Relaxed structures: P-3m1 SrMg2Bi2(0001) on P42/mnm CoF2(101)

4 cells of SrMg2Bi2(0001) on 3 of CoF2(101), with [11-20] along [010]; the film is strained by +1.4% and −3.4% in the plane and +0.8% along its normal. The learned potential PET-MAD placed the film on the substrate, for up to three pairs of terminations. DFT then relaxed up to 6 Å on each side of the interface, with the rest of the substrate held and the rest of the film rigid, and the same atoms of each slab alone.

The interface (24 Bi, 42 Co, 84 F, 24 Mg and 12 Sr atoms), relaxed in r2SCAN+rVV10:
186
Lattice="4.6316 0 0 0 16.8528 0 0 0 56" pbc="T T F"
F 0.913 1.052 7.624
F 1.4 3.862 7.62
F 0.913 6.67 7.624
F 1.4 9.479 7.62
F 0.913 12.287 7.624
F 1.4 15.097 7.62
Co 2.172 2.292 8.418
Co 0.141 5.099 8.419
Co 2.172 7.909 8.418
Co 0.141 10.717 8.419
Co 2.172 13.527 8.418
Co 0.141 16.334 8.419
F 3.226 0.613 9.103
F 3.722 3.42 9.103
F 3.226 6.231 9.103
F 3.722 9.037 9.103
F 3.226 11.848 9.103
F 3.722 14.655 9.103
F 1.414 2.135 10.272
F 0.901 4.946 10.271
F 1.414 7.753 10.272
F 0.901 10.564 10.271
F 1.414 13.37 10.272
F 0.901 16.181 10.271
Co 2.35 0.491 10.979
Co 4.598 3.301 10.98
Co 2.35 6.109 10.979
Co 4.598 8.919 10.98
Co 2.35 11.727 10.979
Co 4.598 14.536 10.98
F 3.731 1.67 11.78
F 3.221 4.478 11.781
F 3.731 7.287 11.78
F 3.221 10.096 11.781
F 3.731 12.905 11.78
F 3.221 15.714 11.781
F 1.405 0.419 12.815
F 0.91 3.228 12.815
F 1.405 6.037 12.815
F 0.91 8.845 12.815
F 1.405 11.654 12.815
F 0.91 14.463 12.815
Co 0 1.578 13.61
Co 2.316 4.387 13.61
Co 0 7.196 13.61
Co 2.316 10.004 13.61
Co 0 12.813 13.61
Co 2.316 15.622 13.61
F 3.226 2.737 14.406
F 3.721 5.545 14.406
F 3.226 8.354 14.406
F 3.721 11.163 14.406
F 3.226 13.972 14.406
F 3.721 16.781 14.406
F 0.91 1.429 15.436
F 1.405 4.238 15.436
F 0.91 7.047 15.436
F 1.405 9.855 15.436
F 0.91 12.664 15.436
F 1.405 15.473 15.436
Co 2.316 2.588 16.231
Co 0 5.397 16.231
Co 2.316 8.205 16.231
Co 0 11.014 16.231
Co 2.316 13.823 16.231
Co 0 16.632 16.231
F 3.226 0.938 17.027
F 3.721 3.747 17.027
F 3.226 6.556 17.027
F 3.721 9.364 17.027
F 3.226 12.173 17.027
F 3.721 14.982 17.027
F 1.405 2.439 18.057
F 0.91 5.248 18.057
F 1.405 8.056 18.057
F 0.91 10.865 18.057
F 1.405 13.674 18.057
F 0.91 16.483 18.057
Co 2.316 0.789 18.852
Co 0 3.598 18.852
Co 2.316 6.407 18.852
Co 0 9.215 18.852
Co 2.316 12.024 18.852
Co 0 14.833 18.852
F 3.721 1.948 19.648
F 3.226 4.757 19.648
F 3.721 7.565 19.648
F 3.226 10.374 19.648
F 3.721 13.183 19.648
F 3.226 15.992 19.648
F 0.91 3.43 20.644
F 1.422 0.649 20.698
F 1.371 6.29 20.65
F 0.921 9.117 20.724
F 1.454 11.907 20.744
F 0.869 14.712 20.715
Co 2.304 4.641 21.404
Co 4.62 1.795 21.458
Co 0.019 7.492 21.523
Co 4.605 13.035 21.491
Co 2.306 15.857 21.494
Co 2.338 10.246 21.581
F 3.187 2.954 22.163
F 3.689 5.842 22.185
F 3.731 0.147 22.288
F 3.797 11.373 22.322
F 3.154 14.192 22.263
F 3.241 8.611 22.397
F 1.281 4.394 23.109
F 0.823 1.674 23.339
F 1.076 7.171 23.323
F 0.754 13.088 23.399
F 1.499 15.823 23.422
F 1.392 10.114 23.491
Co 2.226 2.854 23.96
Co 4.618 5.53 23.955
Co 2.301 14.099 24.126
Co 4.584 0.043 24.151
Co 2.312 8.418 24.334
Co 0.06 11.42 24.279
F 3.438 4.163 24.606
F 2.868 12.312 24.755
F 3.923 15.113 24.827
F 3.223 1.378 24.901
F 3.669 6.923 24.909
F 3.631 9.84 24.945
Mg 2.598 10.905 26.258
Mg 2.743 2.12 26.695
Mg 4.333 6.616 26.728
Mg 4.437 14.912 26.709
Bi 0.38 3.75 27.309
Bi 0.268 12.153 27.348
Bi 2.011 8.141 27.362
Bi 2.119 16.318 27.574
Sr 2.386 5.193 29.509
Sr 4.502 9.446 29.487
Sr 2.374 13.564 29.531
Sr 4.603 0.978 29.572
Bi 2.309 2.409 31.574
Bi 4.625 6.622 31.574
Bi 2.309 10.835 31.574
Bi 4.625 15.048 31.574
Mg 4.626 3.849 32.55
Mg 2.31 8.062 32.55
Mg 4.626 12.275 32.55
Mg 2.31 16.488 32.55
Mg 2.313 2.374 34.53
Mg 4.629 6.587 34.53
Mg 2.313 10.8 34.53
Mg 4.629 15.013 34.53
Bi 4.627 3.814 35.507
Bi 2.312 8.027 35.507
Bi 4.627 12.241 35.507
Bi 2.312 16.454 35.507
Sr 4.626 1.004 37.545
Sr 2.31 5.217 37.545
Sr 4.626 9.43 37.545
Sr 2.31 13.643 37.545
Bi 2.309 2.409 39.579
Bi 4.625 6.622 39.579
Bi 2.309 10.835 39.579
Bi 4.625 15.048 39.579
Mg 4.626 3.849 40.556
Mg 2.31 8.062 40.556
Mg 4.626 12.275 40.556
Mg 2.31 16.488 40.556
Mg 2.313 2.374 42.536
Mg 4.629 6.587 42.536
Mg 2.313 10.8 42.536
Mg 4.629 15.013 42.536
Bi 4.627 3.814 43.512
Bi 2.312 8.027 43.512
Bi 4.627 12.241 43.512
Bi 2.312 16.454 43.512
Sr 4.628 1.024 45.562
Sr 2.312 5.237 45.562
Sr 4.628 9.451 45.562
Sr 2.312 13.664 45.562
Bi 2.309 2.427 47.713
Bi 4.624 6.64 47.713
Bi 2.309 10.853 47.713
Bi 4.624 15.067 47.713
Mg 4.623 3.879 48.315
Mg 2.307 8.092 48.315
Mg 4.623 12.305 48.315
Mg 2.307 16.518 48.315

The strained slab of P-3m1 SrMg2Bi2(0001) alone (24 Bi, 24 Mg and 12 Sr atoms), relaxed in r2SCAN+rVV10:
60
Lattice="4.6316 0 0 0 16.8528 0 0 0 34.56" pbc="T T F"
Mg 2.304 2.318 6.493
Mg 4.619 6.531 6.492
Mg 2.304 10.744 6.492
Mg 4.619 14.957 6.493
Bi 4.62 3.765 7.122
Bi 2.303 7.978 7.122
Bi 4.619 12.191 7.123
Bi 2.303 16.404 7.123
Sr 4.621 0.951 9.282
Sr 2.304 5.164 9.282
Sr 4.621 9.378 9.282
Sr 2.304 13.591 9.282
Bi 2.304 2.384 11.313
Bi 4.62 6.598 11.313
Bi 2.304 10.811 11.313
Bi 4.62 15.024 11.313
Mg 4.62 3.825 12.29
Mg 2.304 8.038 12.29
Mg 4.62 12.251 12.29
Mg 2.304 16.464 12.29
Mg 2.307 2.349 14.27
Mg 4.623 6.563 14.27
Mg 2.307 10.776 14.27
Mg 4.623 14.989 14.27
Bi 4.622 3.79 15.246
Bi 2.306 8.003 15.246
Bi 4.622 12.216 15.246
Bi 2.306 16.43 15.246
Sr 4.62 0.979 17.284
Sr 2.305 5.193 17.284
Sr 4.62 9.406 17.284
Sr 2.305 13.619 17.284
Bi 2.304 2.384 19.319
Bi 4.62 6.598 19.319
Bi 2.304 10.811 19.319
Bi 4.62 15.024 19.319
Mg 4.62 3.825 20.295
Mg 2.304 8.038 20.295
Mg 4.62 12.251 20.295
Mg 2.304 16.464 20.295
Mg 2.307 2.349 22.275
Mg 4.623 6.563 22.275
Mg 2.307 10.776 22.275
Mg 4.623 14.989 22.275
Bi 4.622 3.79 23.252
Bi 2.306 8.003 23.252
Bi 4.622 12.216 23.252
Bi 2.306 16.43 23.252
Sr 4.623 1 25.301
Sr 2.307 5.213 25.301
Sr 4.623 9.426 25.301
Sr 2.307 13.64 25.301
Bi 2.303 2.403 27.452
Bi 4.619 6.616 27.452
Bi 2.303 10.829 27.452
Bi 4.619 15.042 27.452
Mg 4.617 3.854 28.054
Mg 2.302 8.068 28.054
Mg 4.617 12.281 28.054
Mg 2.302 16.494 28.054
